Relaxed structures from a DFT study of these cases:
- an inhibitor layer of aniline (bound by aniline → C6H6N* + H*) on bare amorphous HfO2
- a full inhibitor layer of aniline (bound by aniline → C6H6N* + H*) on bare amorphous HfO2

They can include metastable forms and reference structures, such as a clean host or a free molecule. Learned potentials proposed many of the starting structures, and made any amorphous part.

A slab (C6H13Hf28NO59), relaxed in r2SCAN+rVV10 with the first 49 atoms held:
107
Lattice="11.0452 0 0 -0.3012 10.8186 0 0 0 30" pbc="T T F"
H 3.936 6.808 6
O 4.147 7.473 6.655
H 0.503 1.544 7.021
H 2.618 3.776 7.005
O 1.034 0.885 7.479
O 1.971 3.436 7.627
H 6.892 8.544 7.691
O 1.544 9.102 7.87
O 9.528 8.735 8.066
Hf 3.057 7.979 8.209
H 4.377 10.627 8.22
O 2.018 6.307 8.3
O 4.565 9.685 8.312
O 6.901 8.257 8.61
Hf -0.088 9.996 8.559
O 10.165 4.413 8.75
Hf 2.333 1.742 8.914
O 4.261 1.958 8.916
Hf 1.026 4.792 8.981
H 6.879 6.044 8.958
O 9.872 0.572 9.287
O 6.962 5.309 9.578
O 7.571 2.533 9.751
Hf 8.725 8.243 9.782
O 1.72 0.124 9.932
Hf 5.617 9.168 10.042
O 1.548 3.061 10.13
Hf 8.717 4.309 10.109
O 3.958 7.954 10.117
Hf 5.618 2.347 10.356
O 9.403 6.454 10.389
O 10.53 9.066 10.431
O 5.564 0.263 10.567
Hf 8.797 1.012 10.78
O 7.66 9.826 10.836
O 0.983 5.385 10.872
O 5.046 4.194 10.951
O 6.887 7.56 10.973
O 9.74 2.813 11.216
Hf 6.206 5.764 11.69
O 1.466 8.172 11.661
Hf 0.733 10.249 11.7
Hf -0.152 6.857 11.828
Hf 0.517 3.438 11.92
O 7.726 4.499 11.956
O 4.279 2.079 12.061
O 6.846 1.814 12.203
Hf 3.387 7.977 12.179
O 5.192 9.052 12.168
O 9.928 0.152 12.285
O 0.963 1.472 12.353
O 4.14 6.124 12.351
O 2.812 10.208 12.55
O 10.308 5.044 12.606
Hf 5.155 0.3 12.654
Hf 3.963 3.947 12.769
O 9.401 8.065 12.849
Hf 7.376 8.721 12.758
O 2.021 4.124 13.149
O 6.748 6.902 13.419
Hf 7.438 3.12 13.634
O 6.66 10.433 13.623
O 5.727 4.441 13.696
O 0.471 9.842 13.717
O 0.487 6.868 13.884
Hf 10.724 1.012 13.998
O -0.074 3.09 14.224
O 3.088 8.165 14.212
O 8.746 1.646 14.381
O 4.407 0.33 14.532
Hf 10.388 5.102 14.581
O 3.731 3.077 14.746
O 8.392 4.702 14.653
Hf 2.302 10.13 14.733
Hf 10.246 8.531 14.777
O 1.546 1.108 15.004
O 7.956 8.659 14.95
O 6.297 2.438 15.144
Hf 1.816 3.146 15.246
Hf 7.608 6.52 15.189
Hf 2.042 6.827 15.302
Hf 7.677 10.788 15.3
O 9.704 10.415 15.404
O 9.607 6.753 15.646
O 1.031 5.058 15.666
O 3.614 5.687 15.767
Hf 5.071 4.342 15.867
O 1.093 8.532 15.902
Hf 5.06 1.249 16.243
O 6.414 5.728 16.439
O 6.612 0.13 16.682
O 3.131 10.648 16.692
O 4.758 2.938 17.231
N 1.524 2.855 17.315
H 2.668 10.415 17.501
C 0.173 2.676 17.615
C 10.33 3.776 17.64
H 10.741 4.773 17.555
H 2.066 2.077 17.68
H 0.278 0.54 17.857
C 10.67 1.407 17.876
C 8.973 3.601 17.877
H 8.318 4.466 17.905
C 9.314 1.245 18.128
C 8.447 2.336 18.112
H 7.392 2.209 18.317
H 8.927 0.256 18.359
